Relaxed structures from a DFT study of an As vacancy near the interface of Al2O3 on cation-terminated In0.5Ga0.5As(001)

They can include metastable forms and reference structures, such as a clean host or a free molecule. Learned potentials proposed many of the starting structures, and made any amorphous part.

A periodic cell (Al116As95Ga56H4In56O196, charge +1), relaxed in HSE06:
523
Lattice="11.849 11.7451 0 -11.849 11.7451 0 0.4268 0.5867 31.418" pbc="T T T"
In -5.289 5.656 0.015
In -5.26 17.385 0.014
Ga -2.767 3.123 0.06
O -3.932 10.674 0.104
In -11.326 11.844 0.096
In 0.582 11.954 0.067
Ga 2.639 3.307 0.219
O 7.911 10.615 0.155
In -0.44 6.631 0.275
In -5.442 12.259 0.284
In -0.507 18.376 0.338
Ga 3.089 14.983 0.433
In 6.155 11.841 0.454
Ga -2.883 9.32 0.814
Ga -8.78 9.275 0.853
Ga 8.985 9.283 0.875
Ga 2.965 9.197 0.955
As 4.389 4.808 1.484
As -1.585 4.72 1.645
As -1.717 16.432 1.592
As 4.564 16.557 1.644
As -4.271 7.493 1.742
As 7.695 13.548 1.674
As 1.559 7.471 1.839
As -10.134 13.434 1.837
As -4.272 19.203 1.788
As 1.645 19.28 1.766
As -1.237 10.766 1.864
As 10.6 10.765 1.898
As -7.198 10.854 1.863
As 1.728 13.478 1.869
As 4.488 10.668 2.058
In 0.054 15.135 3
In 0.068 3.238 3.115
In 6.042 15.017 3.146
Ga 3.104 6.114 3.232
In -5.821 9.057 3.181
Ga 9.076 12.108 3.236
Ga -2.77 17.875 3.237
Ga 3.129 17.907 3.205
Ga -2.924 6.094 3.257
In 6.058 8.974 3.3
In 0.121 9.092 3.344
Ga -8.742 12.091 3.336
In 0.183 20.861 3.304
Ga 3.026 12.119 3.429
In -6.176 15.314 3.354
Ga -2.408 11.768 3.672
As 7.683 10.552 4.645
As 1.739 16.404 4.621
As -1.493 1.857 4.721
As 1.712 4.629 4.655
As -4.248 4.652 4.741
As -1.511 7.576 4.713
As 4.387 7.608 4.747
As -7.431 7.677 4.702
As -4.186 10.476 4.727
As 4.509 13.566 4.735
As -1.412 13.669 4.737
As -4.203 16.391 4.674
As -1.471 19.392 4.72
As 1.724 10.54 4.811
As -10.078 10.578 4.768
As -7.381 13.53 4.79
In 0.105 0.324 6.136
In 0.141 6.129 6.145
In -5.829 6.18 6.149
In 6.079 12.006 6.14
In 0.162 17.895 6.112
Ga -2.86 3.239 6.228
Ga 3.043 3.234 6.228
In 6.042 6.14 6.167
Ga -2.834 9.026 6.236
Ga -8.76 9.111 6.23
Ga 9.021 9.118 6.167
In -5.744 12.021 6.193
In 0.132 12.077 6.207
Ga -2.887 14.954 6.239
Ga 3.092 15.004 6.162
Ga 3.076 9.087 6.261
As 7.633 7.637 7.617
As -1.48 10.57 7.636
As 10.373 10.592 7.626
As -1.47 16.458 7.612
As 4.438 16.466 7.638
As 1.707 19.367 7.644
As 1.69 1.749 7.664
As -1.466 4.7 7.656
As 4.437 4.699 7.653
As -4.239 7.606 7.675
As 1.692 7.603 7.665
As -7.377 10.581 7.659
As 4.472 10.576 7.651
As -4.21 13.481 7.703
As 1.736 13.534 7.653
As 7.631 13.481 7.657
In 0.099 3.217 9.138
Ga -2.839 6.153 9.122
Ga 3.073 6.152 9.124
In -5.82 9.094 9.142
In 0.092 9.089 9.112
In 6.034 9.082 9.117
Ga -8.771 12.035 9.119
Ga -2.831 12.003 9.149
Ga 3.087 12.038 9.111
Ga 9.008 12.025 9.121
In -5.827 14.977 9.131
In 0.098 14.976 9.107
In 6.031 14.978 9.095
Ga -2.838 17.917 9.084
Ga 3.073 17.909 9.11
In 0.091 20.842 9.088
As -4.215 4.696 10.573
As 1.689 4.71 10.583
As -1.482 7.612 10.595
As 4.449 7.597 10.586
As -4.212 10.543 10.601
As 7.639 10.543 10.575
As -10.169 10.563 10.558
As 1.687 10.569 10.556
As -7.418 13.507 10.588
As -1.469 13.49 10.594
As 4.44 13.517 10.572
As 10.365 13.483 10.604
As -4.205 16.459 10.56
As 1.684 16.464 10.567
As 4.442 19.343 10.592
As -1.481 19.362 10.575
Ga -2.846 3.241 12.038
Ga 3.05 3.244 12.026
Ga 3.027 9.06 11.987
Ga 8.981 9.054 12.043
In -5.784 12.061 12.039
In 6.07 12.06 12.018
Ga -2.841 14.992 12.026
Ga 3.049 14.993 12.008
Ga 3.02 20.804 11.991
In -5.784 6.158 12.082
In 0.113 6.16 12.093
In 6.068 6.159 12.081
Ga -2.867 9.049 12.06
In 0.113 12.013 12.08
In 11.956 12.01 12.082
In 0.11 17.911 12.081
As -7.437 10.528 13.369
As 4.42 10.532 13.361
As 1.667 1.826 13.498
As 4.439 4.677 13.499
As -1.512 10.509 13.507
As 10.332 10.506 13.506
As -4.208 13.569 13.496
As 1.672 13.576 13.491
As 7.636 13.559 13.5
As -1.47 16.416 13.544
As 4.432 16.421 13.494
As -1.471 4.666 13.552
As -4.184 7.592 13.593
As 1.684 7.657 13.559
As -4.18 19.342 13.586
As 1.677 19.402 13.56
Ga -8.762 12.028 14.773
Ga 3.092 12.03 14.765
In -5.855 9.149 14.893
In 5.997 9.15 14.889
Ga -2.851 12.049 14.901
Ga 8.997 12.047 14.906
Ga 3.066 17.878 14.948
Ga 3.069 6.133 14.951
In -5.861 14.956 15.009
In 5.982 14.954 15.003
In 0.093 3.236 15.098
Ga -2.813 6.077 15.083
In -0.028 9.007 15.06
In 0.094 14.984 15.09
Ga -2.813 17.824 15.079
In -0.03 20.756 15.062
As -10.245 10.716 16.222
As 1.611 10.713 16.212
As -4.395 10.777 16.308
As 7.455 10.771 16.314
As -7.322 13.238 16.339
As 4.523 13.239 16.339
As 4.514 7.583 16.383
As 4.51 19.326 16.384
As 1.771 4.715 16.496
As -1.472 13.365 16.484
As 10.376 13.361 16.491
As -4.194 16.299 16.533
As 7.65 16.295 16.529
As 1.769 16.46 16.493
As -1.445 7.456 16.682
As -1.448 19.203 16.681
Ga 2.903 9.062 17.415
Ga 2.902 20.809 17.415
Ga -3.092 9.114 17.489
Ga 8.757 9.114 17.501
Ga -8.77 14.663 17.638
Ga 3.074 14.665 17.637
In -5.431 6.448 17.796
In -5.43 18.196 17.798
In 0.417 0.514 18.008
In 0.421 12.257 17.988
Ga -2.972 14.578 18.012
Ga 8.872 14.578 18.01
O 1.535 8.009 18.159
O 1.535 19.756 18.162
In 0.502 6.197 18.309
In -5.751 12.148 18.283
In 6.094 12.144 18.279
In 0.496 17.947 18.299
O -4.466 8.163 18.385
O 7.385 8.162 18.396
O 1.626 2.134 18.587
O 1.622 13.875 18.587
O -3.993 13.25 18.93
O 7.849 13.249 18.928
H -2.215 3.718 19.037
O -7.502 15.085 18.951
O 4.343 15.087 18.951
H -2.202 15.459 19.038
O -9.013 10.027 19.093
O 2.83 10.028 19.09
O -3.091 10.162 19.111
O 8.761 10.16 19.123
O 3.372 6.018 19.515
O 3.378 17.77 19.522
Al 1.37 8.996 19.589
O -7.485 12.457 19.601
O 4.362 12.452 19.597
Al 1.377 20.74 19.595
Al -4.616 9.299 19.749
O -6.1 10.266 19.669
O 5.744 10.257 19.675
O 0.729 4.629 19.769
Al 4.586 4.845 19.796
O -0.327 9.343 19.839
Al 7.233 9.299 19.76
O 0.724 16.368 19.755
Al 4.587 16.592 19.796
O -5.777 17.585 19.785
O 6.079 17.579 19.787
O -0.188 11.766 19.907
O 11.657 11.774 19.924
O -0.318 21.094 19.853
Al 1.17 2.965 20.073
Al -1.647 10.634 20.111
Al 10.209 10.638 20.122
Al -7.785 10.8 20.142
Al 4.06 10.795 20.141
Al 1.166 14.707 20.073
O -0.047 6.961 20.463
O -0.037 18.709 20.46
Al -7.444 14.004 20.576
Al 4.394 14.003 20.567
Al -3.803 13.231 20.749
Al 8.037 13.227 20.745
O -0.361 2.503 20.823
O 2.285 8.33 20.946
O -5.542 13.962 20.904
O 6.295 13.963 20.903
O -0.352 14.241 20.854
Al 3.106 6.817 20.992
Al 3.114 18.563 21.003
O 2.295 20.075 20.951
O 2.623 2.935 21.085
O -2.244 12.236 21.103
O 9.597 12.235 21.107
O 2.621 14.682 21.078
O -4.64 8.215 21.186
O 7.211 8.209 21.198
Al 0.48 17.262 21.234
Al 0.463 5.518 21.251
Al -0.825 8.341 21.328
Al -0.812 20.088 21.335
Al -5.625 6.713 21.353
Al 6.213 6.712 21.354
O -2.24 9.54 21.397
O -7.071 15.773 21.379
O 4.769 15.777 21.382
O -2.237 21.281 21.407
O -3.245 14.844 21.506
O 8.588 14.844 21.502
Al -0.391 12.558 21.578
Al 11.446 12.582 21.609
O -8.635 10.638 21.794
O 3.204 10.634 21.794
Al -1.532 3.282 21.939
O 7.371 11.935 21.909
O -4.463 11.951 21.929
Al -5.106 15.435 21.909
Al 6.74 15.444 21.913
O 2.132 5.67 21.994
O 4.565 6.923 21.974
Al -1.523 15.028 21.967
O 2.139 17.407 21.992
O 4.575 18.66 21.982
O -0.888 4.912 22.235
O -7.505 12.956 22.17
O 4.325 12.958 22.162
O -0.859 16.66 22.227
O -4.887 17.184 22.347
Al 3.081 4.083 22.429
O -10.583 12.673 22.37
O 1.261 12.68 22.377
Al 3.099 15.828 22.423
O 6.941 17.192 22.367
O -1.943 7.393 22.452
Al -3.336 8.56 22.483
O 0.354 9.047 22.512
Al 2.171 9.26 22.463
O -1.928 19.132 22.464
Al -3.33 20.288 22.485
O 0.367 20.778 22.526
Al 2.185 21.007 22.467
Al 6.009 12.848 22.579
Al -5.825 12.853 22.611
Al -2.832 11.506 22.802
Al 9.013 11.475 22.783
Al -8.95 12.134 22.793
Al 2.891 12.127 22.794
O -0.947 11.449 22.999
O 10.896 11.424 23.001
O -0.827 2.323 23.254
O -0.821 14.134 23.324
O 6.542 14.443 23.354
O -5.279 14.451 23.366
Al -1.595 6.033 23.483
Al -1.538 17.773 23.48
O 1.604 3.746 23.581
O 2.906 8.108 23.615
O 1.643 15.483 23.585
O 2.933 19.856 23.615
O 4.161 4.753 23.691
O 8.572 9.95 23.655
O -3.27 9.973 23.654
O 4.175 16.487 23.717
Al 1.043 2.06 23.771
Al 3.799 6.553 23.778
O -4.218 7.7 23.823
Al -0.034 10.214 23.8
Al 1.032 13.813 23.776
Al 3.863 18.313 23.791
O -4.206 19.411 23.837
Al -0.023 21.953 23.809
O 8.873 12.881 23.937
O -2.962 12.911 23.966
Al -4.525 17.71 24.028
Al -4.623 6.016 24.07
O 1.79 10.311 24.07
O 1.803 22.063 24.066
O -2.854 16.9 24.241
O -2.919 5.198 24.264
O 6.194 12.206 24.345
O -9.041 13.043 24.338
O -0.121 6.365 24.43
O -5.641 12.218 24.373
O 2.814 13.004 24.353
O -0.079 18.1 24.445
Al -4.471 13.522 24.603
Al 7.374 13.503 24.563
Al 1.159 5.111 24.681
O 5.278 6.793 24.715
Al 1.215 16.857 24.672
O 5.339 18.585 24.706
Al 10.321 13.424 24.903
Al -1.517 13.456 24.948
Al -3.658 8.949 25.081
Al 8.208 8.926 25.085
Al 2.395 8.95 25.083
Al 2.419 20.707 25.077
O 0.249 1.449 25.22
O 2.592 5.958 25.199
O -0.829 9.554 25.221
O 0.269 13.202 25.243
Al 5.047 16.294 25.246
Al -6.797 16.446 25.228
O 6.783 16.502 25.243
O 2.636 17.74 25.202
O -0.818 21.289 25.232
O -5.025 16.542 25.252
O 6.377 9.53 25.361
O -5.478 9.553 25.392
O -2.38 7.574 25.566
O -2.347 19.295 25.571
Al -3.328 4.136 25.715
Al -0.463 7.761 25.7
Al -3.265 15.897 25.725
Al -0.427 19.498 25.714
O -1.621 3.353 25.798
Al 5.397 8.157 25.845
Al -5.759 11.235 25.843
Al 6.124 11.214 25.8
Al -6.427 8.165 25.896
Al 3.72 13.13 25.863
Al -8.146 13.233 25.858
O -7.23 14.811 25.95
O -1.558 15.127 25.907
O 7.842 14.242 26.029
O 4.58 14.72 26.014
O -3.945 14.272 26.063
O 1.235 8.312 26.214
O 3.724 8.716 26.203
O 1.257 20.066 26.206
O 3.744 20.502 26.203
O 1.013 4.309 26.266
O 9.766 12.239 26.279
O -2.077 12.26 26.3
O 1.117 16.044 26.255
O 4.615 11.738 26.504
O -7.255 11.843 26.52
O -3.25 9.709 26.682
O 8.601 9.689 26.682
Al -1.567 10.5 26.678
Al 10.301 10.502 26.687
Al 0.751 1.039 26.816
Al 0.751 12.742 26.823
O 4.457 5.412 26.86
Al 2.636 16.956 26.922
O 4.512 17.057 26.868
Al 2.577 5.11 26.959
Al -0.422 3.657 27.081
Al -2.494 6.642 27.055
O -0.728 6.554 27.051
O -5.268 7.431 27.069
O 6.515 7.524 27.107
O 0.263 11.13 27.05
O 2.425 13.115 27.126
O -9.45 13.233 27.095
Al -0.276 15.382 27.14
O -0.698 18.262 27.076
Al -2.455 18.401 27.077
O 0.256 22.916 27.059
O 6.995 12.001 27.179
O -4.894 12.068 27.182
O -3.184 5.048 27.26
O -3.175 16.815 27.264
Al -3.403 13.032 27.397
Al 8.474 13.033 27.369
Al 2.601 8.064 27.579
Al 2.626 19.874 27.589
Al -7.076 15.45 27.703
Al 4.777 15.335 27.782
O -0.275 2.059 27.865
O -0.247 13.759 27.895
O 1.907 6.441 27.959
Al -4.201 8.83 28.02
Al 7.618 8.867 28.026
O 1.929 18.244 27.952
Al 5.499 6.399 28.125
Al 5.584 18.049 28.109
O 3.04 3.818 28.165
O -1.036 9.435 28.188
O 3.018 15.678 28.249
O -1.01 21.187 28.203
Al 5.526 11.884 28.346
Al -6.426 12.17 28.331
Al 0.25 6.202 28.441
O -5.764 9.657 28.406
O 4.182 19.289 28.381
O -2.987 7.465 28.471
O 4.138 7.601 28.46
O 6.023 9.784 28.466
O 4.85 13.71 28.459
O -6.957 13.889 28.459
O 8.657 14.411 28.519
O 6.178 16.312 28.492
O -5.749 16.458 28.453
Al 0.288 17.957 28.478
O -2.998 19.224 28.469
Al 0.404 10.31 28.569
Al 0.394 22.137 28.601
O -0.097 4.488 28.671
O 1.951 9.422 28.723
Al 3.176 13.217 28.745
Al -8.781 13.699 28.729
O -3.523 14.447 28.673
Al 7.938 15.959 28.718
Al -4.051 16.119 28.656
O 0.249 16.195 28.712
O 1.994 21.281 28.684
O -2.587 12.093 28.801
O 9.299 12.08 28.841
O 3.811 11.601 29.103
O -8.128 11.921 29.101
Al 10.683 13.082 29.248
Al -1.079 12.912 29.265
Al -6.632 8.541 29.407
Al -1.855 8.473 29.454
Al 5.209 8.585 29.468
O -3.391 9.516 29.509
O 8.437 9.532 29.494
Al 1.753 15.546 29.531
Al -1.856 20.227 29.455
O -5.675 7.072 29.743
O -0.411 7.186 29.68
Al -8.782 10.491 29.749
O 0.101 11.644 29.727
O -0.42 18.915 29.704
O -0.016 23.477 29.733
O 6.197 7.146 29.756
Al 2.998 10.301 29.846
Al -3.779 11.165 29.768
Al 8.148 11.193 29.82
O -5.33 12.008 29.779
O 6.58 12.034 29.839
O 1.73 2.134 29.918
O 1.957 13.798 29.863
Al 0.641 3.535 30.005
O -3.552 4.75 30.429
O -3.717 16.431 30.389
O -0.954 2.664 30.539
O -7.625 9.392 30.551
O -1.415 13.961 30.609
Ga -3.142 14.562 30.627
O 4.181 9.281 30.683
H -7.699 15.08 30.663
O 2.173 16.419 30.944
O 1.474 4.649 31.06
H 4.561 14.674 31.057
O -1.379 8.841 31.166
O -1.404 20.582 31.167
O -9.612 10.826 31.258
O 2.205 10.804 31.317
